Relaxed structures from a DFT study of Sr in place of Hf paired with a vacancy of O at the 180° domain wall on (010) in polar orthorhombic (Pca21) HfO2

They can include metastable forms and reference structures, such as a clean host or a free molecule. Learned potentials proposed many of the starting structures, and made any amorphous part.

The defect with the wall at one place (Hf71O143Sr), relaxed in r2SCAN+rVV10:
215
Lattice="5.0433 5.2312 0 -5.0433 5.2312 0 -0.0006 0.0002 45.3435" pbc="T T T"
O -1.255 1.55 0.015
O 1.281 3.77 0.02
O -1.241 4.082 0.017
O 3.802 4.081 0.017
O -3.776 6.301 0.013
O 1.267 6.301 0.013
O -1.255 6.781 0.015
O 1.281 9.001 0.02
Hf 0.084 2.528 1.22
Hf -2.439 5.32 1.22
Hf 2.604 5.32 1.22
Hf 0.084 7.759 1.22
O 1.807 1.888 2.243
O -0.714 5.956 2.242
O 4.329 5.956 2.242
O 1.807 7.119 2.243
O -0.788 3.37 2.837
O -3.309 4.474 2.837
O 1.734 4.474 2.837
O -0.788 8.601 2.837
Hf -2.523 2.766 3.883
Hf 2.52 2.766 3.883
Hf -0.002 5.077 3.883
Hf -0.002 10.308 3.883
O -1.254 1.41 4.87
O -3.775 6.432 4.87
O 1.268 6.432 4.87
O -1.254 6.641 4.87
O 1.272 3.822 5.246
O -1.25 4.019 5.246
O 3.793 4.019 5.246
O 1.272 9.053 5.246
Hf 0.005 2.45 6.221
Hf -2.517 5.39 6.222
Hf 2.527 5.39 6.222
Hf 0.005 7.682 6.222
O 1.818 1.914 7.213
O -0.703 5.926 7.213
O 4.34 5.926 7.213
O 1.819 7.145 7.213
O -0.703 3.306 7.916
O -3.225 4.533 7.916
O 1.819 4.533 7.916
O -0.703 8.537 7.916
Hf -2.523 2.775 8.896
Hf 2.52 2.775 8.896
Hf -0.002 5.063 8.896
Hf -0.002 10.294 8.896
O -1.268 1.4 9.884
O -3.789 6.437 9.884
O 1.254 6.437 9.884
O -1.268 6.631 9.884
O 1.259 3.81 10.259
O -1.263 4.027 10.259
O 3.78 4.027 10.259
O 1.259 9.041 10.259
Hf -0.022 2.46 11.235
Hf -2.545 5.377 11.235
Hf 2.499 5.377 11.235
Hf -0.023 7.691 11.234
O 1.699 1.846 12.297
O -0.823 5.99 12.296
O 4.221 5.99 12.297
O 1.698 7.077 12.296
O -0.744 3.336 12.883
O -3.265 4.5 12.884
O 1.778 4.5 12.884
O -0.743 8.567 12.883
Hf -2.469 2.7 13.895
Hf 2.575 2.7 13.896
Hf 0.052 5.134 13.896
Hf 0.052 10.365 13.896
O -1.299 1.455 15.118
O 1.236 3.675 15.112
O -1.285 4.157 15.113
O 3.758 4.157 15.113
O -3.821 6.377 15.12
O 1.223 6.376 15.12
O -1.299 6.685 15.118
O 1.236 8.906 15.112
Hf -0.109 2.699 16.317
Hf -2.632 5.13 16.319
Hf 2.411 5.13 16.319
Hf -0.108 7.93 16.319
O -1.843 3.325 17.338
O 3.198 3.324 17.336
O 0.68 4.5 17.341
O 0.676 9.734 17.337
O 0.741 1.852 17.941
O -1.782 5.971 17.944
O 3.264 5.974 17.942
O 0.742 7.084 17.942
Hf -0.04 0.147 18.982
Hf -0.043 5.371 18.986
Hf -2.566 7.684 18.98
Hf 2.483 7.683 18.983
O 1.202 3.806 19.966
O -1.316 4.012 19.97
O 3.723 4.013 19.959
O 1.205 9.048 19.955
O -1.32 1.389 20.349
O 1.201 6.44 20.346
O -1.323 6.622 20.348
O -3.844 6.443 20.355
Hf -0.061 2.768 21.333
Hf -2.589 5.056 21.32
Hf 2.459 5.052 21.315
Hf -0.069 8.019 21.3
O -1.907 3.286 22.293
O 3.141 3.285 22.301
O 0.606 4.542 22.281
O 0.589 9.79 22.271
O -1.908 5.913 23.028
O 3.147 5.883 23.021
O 0.629 7.149 23.003
O 0.62 1.924 23.072
Hf -0.044 0.146 24.023
Hf -0.047 5.443 23.972
Hf 2.445 7.644 23.974
Hf -2.566 7.677 24.014
O 1.248 9.101 24.828
O 1.211 3.912 24.898
O -1.298 3.98 24.918
O 3.735 3.976 24.985
O 1.19 6.47 25.406
O -1.326 6.596 25.362
O 3.71 6.602 25.357
O 1.192 1.325 25.494
Hf -0.125 2.889 26.131
Hf -0.045 8.012 26.35
Hf 2.471 5.039 26.379
Hf -2.56 5.052 26.375
O -4.327 4.491 27.087
O 0.644 4.385 27.345
O -1.777 3.32 27.359
O 3.183 3.325 27.391
O 2.967 6 28.018
O -2.054 5.961 28.115
O 0.516 7.193 28.127
Sr 0.068 0.158 29.029
Hf 0.04 5.376 29.088
Hf 2.511 7.673 29.121
Hf -2.304 7.746 29.246
O 1.281 3.84 29.936
O -1.223 4.03 30.036
O 1.367 8.962 30.217
O -1.243 9.165 30.206
O 1.295 6.393 30.425
O -1.295 1.488 30.521
O -1.137 6.568 30.49
O -3.623 6.651 30.524
Hf 0.054 2.801 31.431
Hf -2.486 5.071 31.443
Hf 2.585 5.098 31.465
Hf 0.065 8.006 31.5
O -4.307 4.581 32.439
O 0.76 4.559 32.394
O -1.749 3.363 32.471
O -1.763 8.559 32.491
O -1.768 5.944 33.145
O 0.72 1.954 33.17
O 3.267 5.94 33.159
O 0.784 7.151 33.163
Hf 0.048 0.187 34.141
Hf 0.049 5.402 34.123
Hf -2.482 7.685 34.14
Hf 2.592 7.7 34.141
O 1.304 3.857 35.095
O -1.208 4.025 35.115
O 3.831 4.024 35.115
O 1.311 9.082 35.096
O -1.216 1.407 35.512
O -3.74 6.465 35.517
O 1.303 6.464 35.506
O -1.212 6.629 35.498
Hf 0.047 2.798 36.468
Hf -2.477 5.072 36.466
Hf 2.564 5.075 36.462
Hf 0.045 8.024 36.458
O -1.784 3.316 37.454
O -4.305 4.545 37.453
O 0.739 4.546 37.455
O -1.789 8.544 37.45
O 0.721 1.933 38.169
O -1.797 5.93 38.166
O 3.245 5.929 38.166
O 0.722 7.164 38.165
Hf 0.024 0.171 39.139
Hf 0.024 5.404 39.141
Hf -2.498 7.691 39.139
Hf 2.545 7.69 39.139
O 1.284 3.835 40.127
O -1.237 4.027 40.127
O 3.806 4.026 40.126
O 1.284 9.065 40.127
O -1.243 1.42 40.504
O -3.764 6.44 40.505
O 1.279 6.441 40.505
O -1.243 6.652 40.504
Hf 0.032 2.775 41.477
Hf -2.49 5.085 41.477
Hf 2.554 5.085 41.477
Hf 0.032 8.006 41.478
O -1.696 3.384 42.541
O -4.217 4.475 42.541
O 0.826 4.475 42.541
O -1.696 8.616 42.541
O 0.735 1.895 43.129
O -1.786 5.965 43.128
O 3.257 5.965 43.128
O 0.735 7.126 43.129
Hf -0.065 0.093 44.139
Hf -0.065 5.324 44.138
Hf -2.585 7.762 44.139
Hf 2.458 7.762 44.139

The defect with the wall at one place (Hf71O143Sr), relaxed in r2SCAN+rVV10:
215
Lattice="5.0433 5.2312 0 -5.0433 5.2312 0 -0.0006 0.0002 45.3435" pbc="T T T"
Hf -0.004 2.511 1.174
Hf -2.526 5.304 1.174
Hf 2.517 5.305 1.176
Hf 0 7.742 1.177
O 1.717 1.867 2.205
O -0.8 5.94 2.205
O 4.248 5.935 2.198
O 1.728 7.107 2.198
O -0.866 3.349 2.796
O -3.385 4.46 2.802
O 1.655 4.458 2.799
O -0.863 8.583 2.8
Hf 2.438 2.748 3.834
Hf -2.603 2.752 3.841
Hf -0.085 5.057 3.84
Hf -0.075 10.297 3.836
O -1.333 1.391 4.822
O -3.844 6.415 4.845
O 1.185 6.417 4.814
O -1.341 6.626 4.833
O 1.2 3.799 5.213
O -1.331 4.006 5.199
O 3.719 3.998 5.194
O 1.198 9.044 5.218
Hf -0.07 2.42 6.188
Hf -2.59 5.374 6.19
Hf 2.461 5.366 6.162
Hf -0.083 7.673 6.163
O 4.29 5.877 7.143
O 1.737 7.127 7.129
O 1.718 1.879 7.247
O -0.762 5.921 7.16
O -0.799 3.315 7.833
O 1.759 4.513 7.871
O -3.289 4.555 7.918
O -0.752 8.534 7.886
Hf -0.036 5.044 8.815
Hf 2.389 7.967 8.804
Hf 2.47 2.775 8.903
Hf -0.077 10.284 8.887
O 3.703 6.615 9.652
O 1.203 6.414 9.819
O -1.327 6.573 9.81
O -1.348 3.925 10.146
O 3.689 3.999 10.195
O -3.818 6.474 10.158
O 1.186 9.028 10.235
O 1.169 3.781 10.251
Hf -0.247 2.446 11.107
Hf -2.47 5.226 11.147
Hf -0.07 7.627 11.224
Hf 2.419 5.368 11.255
O 4.197 5.962 11.948
O -0.661 5.789 12.094
O 1.748 7.17 12.229
O -1.033 8.318 12.784
O -0.623 3.193 12.943
O 1.779 4.431 12.943
O -2.981 4.622 12.911
Hf -0.036 5.077 13.939
Sr -0.072 10.348 13.897
Hf -2.537 2.812 13.991
Hf 2.545 2.894 14.219
O 1.243 6.478 14.887
O -1.229 6.612 14.908
O 1.326 1.417 14.967
O -1.368 1.541 15.092
O -1.267 4.067 15.276
O 1.19 3.992 15.403
O 1.318 9.038 15.407
O 3.673 3.883 15.527
Hf -0.011 2.498 16.33
Hf -2.546 5.423 16.294
Hf 0.009 7.678 16.335
Hf 2.497 5.474 16.351
O 1.822 1.948 17.326
O -0.709 5.921 17.289
O 4.37 5.926 17.296
O 1.791 7.151 17.353
O -0.718 3.333 18.027
O -3.205 4.571 18.03
O 1.838 4.568 18.055
O -0.654 8.525 18.074
Hf -2.539 2.821 19.021
Hf 2.522 2.806 19.007
Hf -0.009 5.086 19.003
Hf -0.003 10.309 18.999
O -1.275 1.412 19.965
O -3.794 6.477 19.977
O 1.244 6.48 19.983
O -1.272 6.633 19.974
O 1.251 3.86 20.381
O -1.265 4.028 20.38
O 3.778 4.028 20.39
O 1.257 9.097 20.389
Hf -0.012 2.465 21.327
Hf -2.534 5.423 21.334
Hf 2.509 5.419 21.328
Hf -0.014 7.698 21.331
O 1.815 1.944 22.323
O -0.708 5.947 22.325
O 4.336 5.945 22.321
O 1.815 7.176 22.323
O -0.697 3.323 23.036
O -3.217 4.565 23.041
O 1.826 4.564 23.038
O -0.695 8.553 23.041
Hf -2.525 2.801 24.006
Hf 2.518 2.801 24.007
Hf -0.004 5.084 24.006
Hf -0.004 10.316 24.005
O -1.272 1.421 24.996
O -3.793 6.463 24.996
O 1.25 6.463 24.996
O -1.272 6.652 24.997
O 1.259 3.835 25.374
O -1.262 4.048 25.374
O 3.78 4.049 25.375
O 1.259 9.067 25.375
Hf -0.023 2.481 26.341
Hf -2.545 5.4 26.343
Hf 2.499 5.401 26.343
Hf -0.023 7.712 26.341
O 1.699 1.868 27.409
O -0.822 6.014 27.41
O 4.221 6.014 27.41
O 1.699 7.099 27.409
O -0.735 3.358 27.995
O -3.255 4.524 27.998
O 1.788 4.523 27.998
O -0.735 8.589 27.995
Hf -2.458 2.72 29.001
Hf 2.585 2.72 29.001
Hf 0.059 5.154 29.003
Hf 0.059 10.385 29.003
O -1.297 1.472 30.228
O 1.249 3.692 30.222
O -1.271 4.174 30.227
O 3.772 4.174 30.227
O -3.82 6.393 30.238
O 1.224 6.393 30.238
O -1.297 6.703 30.228
O 1.249 8.923 30.222
Hf -0.096 2.712 31.424
Hf -2.622 5.146 31.425
Hf 2.422 5.147 31.425
Hf -0.096 7.943 31.424
O -1.828 3.341 32.451
O 3.215 3.341 32.451
O -4.348 4.51 32.453
O 0.695 4.51 32.453
O 0.752 1.864 33.051
O -1.769 5.987 33.051
O 3.274 5.987 33.051
O 0.752 7.095 33.051
Hf -0.034 0.153 34.088
Hf -0.034 5.384 34.088
Hf -2.555 7.698 34.087
Hf 2.488 7.698 34.087
O 1.214 3.819 35.079
O -1.307 4.029 35.079
O 3.736 4.029 35.079
O 1.214 9.05 35.08
O -1.316 1.406 35.456
O -3.837 6.442 35.456
O 1.206 6.442 35.456
O -1.316 6.637 35.456
Hf -0.052 2.778 36.425
Hf -2.574 5.068 36.425
Hf 2.469 5.068 36.425
Hf -0.052 8.009 36.425
O -1.871 3.312 37.422
O 3.172 3.312 37.422
O 0.651 4.533 37.422
O 0.651 9.764 37.422
O 0.639 1.919 38.125
O -1.882 5.924 38.125
O 3.161 5.924 38.125
O 0.639 7.15 38.125
Hf -0.066 0.161 39.098
Hf -0.066 5.392 39.099
Hf -2.587 7.681 39.098
Hf 2.456 7.682 39.098
O 1.197 3.822 40.092
O -1.324 4.018 40.092
O 3.719 4.018 40.092
O 1.197 9.053 40.092
O -1.334 1.412 40.466
O -3.856 6.428 40.467
O 1.188 6.428 40.467
O -1.334 6.643 40.467
Hf -0.056 2.763 41.437
Hf -2.578 5.075 41.435
Hf 2.465 5.074 41.435
Hf -0.056 7.994 41.437
O -1.778 3.378 42.508
O -4.299 4.459 42.507
O 0.744 4.46 42.506
O -1.778 8.609 42.507
O 0.648 1.883 43.09
O -1.873 5.955 43.089
O 3.17 5.955 43.087
O 0.647 7.113 43.09
Hf 2.371 2.519 44.097
Hf -0.155 5.311 44.094
Hf 4.888 5.311 44.094
Hf 2.37 7.749 44.095
O -1.348 1.536 45.318
O 1.201 3.754 45.331
O -1.322 4.067 45.323
O 3.721 4.067 45.322
O -3.867 6.286 45.315
O 1.175 6.285 45.315
O -1.347 6.767 45.322
O 1.201 8.987 45.331

The defect with the wall at one place (Hf71O143Sr), relaxed in r2SCAN+rVV10:
215
Lattice="5.0433 5.2312 0 -5.0433 5.2312 0 -0.0006 0.0002 45.3435" pbc="T T T"
O -1.275 1.545 0.001
O 1.261 3.765 0.005
O -1.261 4.076 0.003
O 3.783 4.076 0.003
O -3.796 6.296 -0.001
O 1.247 6.296 -0.001
O -1.275 6.776 0.001
O 1.261 8.996 0.005
Hf 0.065 2.522 1.205
Hf -2.458 5.315 1.205
Hf 2.586 5.315 1.205
Hf 0.066 7.753 1.205
O 1.789 1.884 2.228
O -0.732 5.95 2.228
O 4.312 5.95 2.227
O 1.789 7.115 2.228
O -0.804 3.364 2.823
O -3.325 4.47 2.823
O 1.718 4.47 2.823
O -0.804 8.596 2.823
Hf -2.54 2.761 3.868
Hf 2.503 2.761 3.868
Hf -0.019 5.072 3.867
Hf -0.019 10.303 3.867
O -1.27 1.405 4.855
O -3.792 6.427 4.855
O 1.251 6.427 4.855
O -1.27 6.636 4.855
O 1.256 3.818 5.231
O -1.266 4.014 5.231
O 3.778 4.014 5.231
O 1.256 9.049 5.231
Hf -0.011 2.446 6.206
Hf -2.533 5.386 6.206
Hf 2.511 5.386 6.206
Hf -0.011 7.677 6.205
O 1.803 1.909 7.198
O -0.718 5.921 7.198
O 4.325 5.921 7.198
O 1.803 7.141 7.198
O -0.717 3.301 7.9
O -3.239 4.528 7.9
O 1.805 4.528 7.9
O -0.717 8.532 7.901
Hf -2.538 2.771 8.879
Hf 2.506 2.771 8.88
Hf -0.016 5.059 8.879
Hf -0.016 10.29 8.879
O -1.283 1.395 9.867
O -3.803 6.433 9.868
O 1.24 6.433 9.867
O -1.282 6.627 9.869
O 1.245 3.806 10.243
O -1.276 4.022 10.242
O 3.767 4.023 10.243
O 1.245 9.038 10.243
Hf -0.037 2.455 11.215
Hf -2.557 5.372 11.218
Hf 2.485 5.372 11.218
Hf -0.035 7.687 11.218
O 1.683 1.841 12.28
O -0.835 5.987 12.282
O 4.207 5.987 12.281
O 1.69 7.076 12.276
O -0.755 3.332 12.864
O -3.276 4.499 12.868
O 1.766 4.496 12.867
O -0.755 8.565 12.866
Hf -2.476 2.691 13.879
Hf 2.561 2.694 13.874
Hf 0.038 5.128 13.882
Hf 0.043 10.366 13.879
O -1.305 1.448 15.105
O 1.223 3.665 15.093
O -1.295 4.145 15.097
O 3.743 4.15 15.09
O -3.83 6.378 15.113
O 1.215 6.377 15.097
O -1.31 6.68 15.1
O 1.225 8.904 15.087
Hf -0.114 2.693 16.316
Hf -2.646 5.121 16.302
Hf 2.399 5.125 16.296
Hf -0.13 7.944 16.285
O -1.872 3.31 17.308
O 3.175 3.311 17.32
O 0.638 4.514 17.294
O 0.624 9.768 17.284
O 3.246 5.939 17.928
O -1.814 5.967 17.937
O 0.725 7.087 17.91
O 0.71 1.873 17.992
Hf -0.034 5.425 18.944
Hf 2.459 7.658 18.944
Hf -0.03 0.133 18.994
Hf -2.553 7.692 18.987
O 1.246 9.078 19.821
O 1.213 3.891 19.888
O -1.293 3.996 19.914
O 3.737 3.995 19.977
O -1.334 1.382 20.316
O -1.325 6.606 20.325
O 1.19 6.456 20.37
O 1.188 1.309 20.466
Hf -0.125 2.881 21.119
Hf -0.042 8.009 21.33
Hf 2.47 5.043 21.36
Hf -2.556 5.056 21.359
O -4.309 4.477 22.083
O -1.765 3.325 22.349
O 0.656 4.38 22.333
O 3.195 3.328 22.378
O 2.988 6.008 22.988
O -2.041 5.966 23.093
O 0.532 7.181 23.1
Sr 0.066 0.154 24.012
Hf 0.035 5.373 24.068
Hf 2.51 7.672 24.099
Hf -2.308 7.749 24.228
O 1.277 3.838 24.92
O -1.227 4.031 25.023
O 1.364 8.958 25.2
O -1.247 9.165 25.19
O 1.292 6.389 25.404
O -1.3 1.487 25.504
O -3.626 6.648 25.505
O -1.14 6.571 25.471
Hf 0.05 2.799 26.414
Hf -2.489 5.07 26.425
Hf 2.581 5.097 26.448
Hf 0.062 8.004 26.482
O -4.311 4.58 27.421
O 0.756 4.558 27.377
O -1.753 3.362 27.455
O -1.767 8.558 27.473
O -1.769 5.943 28.126
O 3.265 5.938 28.142
O 0.783 7.149 28.145
O 0.718 1.952 28.152
Hf 0.046 0.186 29.124
Hf 0.047 5.401 29.105
Hf -2.483 7.683 29.123
Hf 2.591 7.698 29.123
O 1.303 3.856 30.076
O -1.209 4.023 30.096
O 3.83 4.022 30.096
O 1.31 9.081 30.077
O -1.218 1.404 30.496
O -3.742 6.465 30.501
O 1.301 6.464 30.49
O -1.214 6.626 30.482
Hf 0.045 2.798 31.449
Hf -2.479 5.069 31.447
Hf 2.562 5.072 31.444
Hf 0.043 8.024 31.44
O -1.795 3.308 32.43
O -4.315 4.549 32.428
O 0.728 4.551 32.43
O -1.8 8.536 32.426
O 0.718 1.936 33.157
O -1.801 5.923 33.154
O 3.242 5.922 33.154
O 0.718 7.167 33.153
Hf 0.032 0.175 34.123
Hf 0.032 5.408 34.125
Hf -2.49 7.683 34.123
Hf 2.552 7.682 34.123
O 1.291 3.847 35.089
O -1.23 4.01 35.089
O 3.813 4.01 35.089
O 1.291 9.077 35.089
O -1.235 1.394 35.498
O -3.756 6.461 35.498
O 1.287 6.462 35.498
O -1.235 6.626 35.497
Hf 0.027 2.789 36.448
Hf -2.495 5.066 36.448
Hf 2.549 5.066 36.448
Hf 0.027 8.021 36.449
O -1.804 3.311 37.438
O -4.326 4.543 37.438
O 0.718 4.543 37.438
O -1.804 8.542 37.438
O 0.702 1.929 38.154
O -1.819 5.924 38.154
O 3.224 5.924 38.154
O 0.702 7.161 38.154
Hf 0.005 0.167 39.125
Hf 0.004 5.398 39.125
Hf -2.517 7.685 39.125
Hf 2.526 7.685 39.125
O 1.266 3.829 40.113
O -1.256 4.021 40.113
O 3.788 4.021 40.113
O 1.266 9.061 40.113
O -1.262 1.415 40.491
O -3.784 6.436 40.491
O 1.259 6.435 40.491
O -1.263 6.646 40.491
Hf 0.014 2.77 41.463
Hf -2.508 5.079 41.462
Hf 2.535 5.079 41.462
Hf 0.014 8.001 41.463
O -1.715 3.379 42.527
O -4.236 4.469 42.527
O 0.807 4.469 42.527
O -1.715 8.61 42.527
O 0.715 1.889 43.115
O -1.806 5.958 43.114
O 3.238 5.958 43.114
O 0.715 7.12 43.115
Hf -0.084 0.087 44.124
Hf -0.084 5.318 44.124
Hf -2.604 7.757 44.124
Hf 2.439 7.757 44.124

The defect with the wall at one place (Hf71O143Sr), relaxed in r2SCAN+rVV10:
215
Lattice="5.0433 5.2312 0 -5.0433 5.2312 0 -0.0006 0.0002 45.3435" pbc="T T T"
O -1.283 1.57 0
O 1.249 3.79 0.006
O -1.274 4.099 -0.004
O 3.77 4.099 -0.004
O -3.803 6.319 -0.004
O 1.241 6.319 -0.004
O -1.283 6.801 0
O 1.249 9.021 0.006
Hf 0.064 2.542 1.206
Hf -2.462 5.34 1.204
Hf 2.582 5.34 1.204
Hf 0.064 7.773 1.206
O 1.792 1.907 2.226
O -0.729 5.967 2.224
O 4.315 5.967 2.224
O 1.791 7.138 2.226
O -0.796 3.385 2.822
O -3.316 4.489 2.822
O 1.727 4.489 2.822
O -0.796 8.617 2.822
Hf -2.528 2.781 3.869
Hf 2.515 2.781 3.869
Hf -0.007 5.093 3.867
Hf -0.007 10.324 3.867
O -1.251 1.425 4.85
O -3.772 6.447 4.85
O 1.271 6.447 4.851
O -1.251 6.656 4.851
O 1.273 3.841 5.23
O -1.248 4.031 5.23
O 3.795 4.03 5.23
O 1.273 9.072 5.23
Hf 0.015 2.462 6.204
Hf -2.507 5.408 6.205
Hf 2.536 5.408 6.204
Hf 0.015 7.693 6.204
O 1.844 1.937 7.187
O -0.678 5.932 7.188
O 4.367 5.931 7.186
O 1.844 7.168 7.187
O -0.678 3.317 7.903
O -3.199 4.55 7.903
O 1.845 4.55 7.903
O -0.677 8.548 7.904
Hf -2.505 2.793 8.881
Hf 2.54 2.794 8.881
Hf 0.018 5.072 8.88
Hf 0.017 10.302 8.88
O -1.24 1.398 9.84
O -3.76 6.465 9.842
O 1.281 6.464 9.844
O -1.24 6.632 9.847
O -1.238 4.016 10.248
O 1.284 3.848 10.251
O 3.807 4.013 10.252
O 1.284 9.082 10.25
Hf 0.022 2.451 11.2
Hf -2.499 5.41 11.202
Hf 2.547 5.408 11.208
Hf 0.026 7.687 11.208
O -0.658 0.691 12.185
O 1.848 1.928 12.196
O -0.671 5.933 12.195
O 1.865 7.168 12.183
O -0.66 3.312 12.897
O 1.869 4.544 12.907
O -3.179 4.554 12.908
O -0.645 8.54 12.917
Hf -2.482 2.801 13.878
Hf 2.56 2.781 13.885
Hf 0.037 5.063 13.878
Hf 0.05 10.313 13.885
O -1.219 1.409 14.83
O 1.292 6.462 14.834
O -3.724 6.446 14.898
O -1.225 6.631 14.879
O 1.303 3.818 15.243
O -1.224 4.041 15.229
O 3.828 4.016 15.236
O 1.312 9.079 15.268
Hf 0.019 2.444 16.228
Hf 2.569 5.397 16.193
Hf 0.041 7.694 16.179
Hf -2.477 5.381 16.267
O 4.345 5.935 17.195
O 1.815 7.142 17.17
O -0.731 6.051 17.305
O 1.731 1.861 17.354
O -0.744 3.423 17.791
O 1.834 4.524 17.841
O -0.618 8.639 17.876
O -3.158 4.595 17.986
Hf -2.459 2.678 18.835
Hf -2.312 8.045 18.81
Hf 0.076 5.051 18.895
Hf 0.081 10.362 18.964
O -0.989 1.539 19.661
O 1.431 6.268 19.941
O -1.344 6.614 20.048
O 1.218 3.526 20.068
O 1.213 8.829 20.092
O -1.241 4.003 20.206
O 3.733 4.166 20.163
O -4.083 6.013 20.976
Hf -0.168 2.49 21.305
Hf 0.014 7.686 21.288
Hf -2.524 4.86 21.51
Hf 2.312 4.851 21.512
O 0.549 5.949 22.271
O 3.388 6.384 22.437
O 1.347 3.307 22.563
O -1.242 8.658 22.576
O 1.413 8.688 22.566
O -1.119 3.672 22.754
O -2.153 6.033 23.1
Sr -4.964 5.213 23.8
Hf -0.195 5.236 24.046
Hf -2.447 2.567 24.08
Hf -2.502 7.834 24.131
O 1.396 6.272 24.859
O 1.086 3.812 25.053
O -1.405 4.046 25.193
O 3.62 4.023 25.159
O 1.256 8.853 25.267
O -1.29 1.469 25.444
O -1.097 6.62 25.361
O -3.678 6.597 25.461
Hf 2.428 5.18 26.367
Hf -0.05 2.769 26.457
Hf -2.647 5.101 26.475
Hf -0.169 8.088 26.513
O 0.655 4.622 27.374
O -1.809 3.404 27.526
O 3.137 3.414 27.476
O -4.419 4.613 27.454
O 0.73 7.154 28.043
O -1.834 6.031 28.092
O 3.198 5.995 28.097
O 0.667 1.968 28.168
Hf -0.075 0.226 29.142
Hf -0.058 5.422 29.084
Hf -2.584 7.731 29.143
Hf 2.482 7.719 29.116
O 1.194 3.885 30.083
O -1.314 4.07 30.111
O 3.718 4.063 30.104
O 1.197 9.104 30.076
O 1.198 1.269 30.511
O -1.327 1.441 30.497
O 1.185 6.486 30.462
O -1.32 6.67 30.476
Hf -0.058 8.054 31.445
Hf -0.06 2.834 31.458
Hf -2.579 5.103 31.451
Hf 2.451 5.11 31.452
O -1.891 3.343 32.436
O 3.148 3.341 32.427
O -4.41 4.579 32.43
O 0.634 4.581 32.436
O 0.641 7.194 33.146
O 0.629 1.97 33.161
O -1.883 5.958 33.151
O 3.157 5.954 33.155
Hf -0.05 0.207 34.127
Hf -0.051 5.441 34.132
Hf -2.573 7.715 34.126
Hf 2.472 7.712 34.13
O 1.214 3.879 35.091
O -1.308 4.041 35.091
O 3.735 4.04 35.089
O 1.213 9.108 35.089
O 1.212 1.259 35.498
O -1.311 1.426 35.499
O 1.211 6.492 35.498
O -1.31 6.659 35.497
Hf -0.044 2.818 36.452
Hf -2.566 5.097 36.452
Hf 2.478 5.097 36.452
Hf -0.044 8.051 36.453
O -1.871 3.341 37.437
O 3.173 3.342 37.437
O -4.392 4.573 37.438
O 0.652 4.573 37.438
O 0.646 1.961 38.154
O -1.875 5.952 38.153
O 3.168 5.952 38.154
O 0.645 7.192 38.154
Hf -0.046 0.198 39.129
Hf -0.046 5.429 39.129
Hf -2.567 7.713 39.128
Hf 2.476 7.713 39.128
O 1.22 3.86 40.111
O -1.301 4.049 40.111
O 3.742 4.049 40.111
O 1.22 9.091 40.111
O -1.305 1.444 40.49
O -3.826 6.464 40.49
O 1.217 6.464 40.49
O -1.305 6.675 40.49
Hf -0.024 2.797 41.466
Hf -2.546 5.109 41.464
Hf 2.497 5.109 41.464
Hf -0.024 8.028 41.465
O -1.753 3.405 42.522
O -4.273 4.5 42.521
O 0.77 4.5 42.521
O -1.753 8.636 42.522
O 0.692 1.921 43.115
O -1.828 5.984 43.113
O 3.215 5.984 43.113
O 0.692 7.153 43.115
Hf -0.102 0.116 44.126
Hf 2.424 2.55 44.127
Hf -0.102 5.348 44.126
Hf 2.424 7.781 44.127
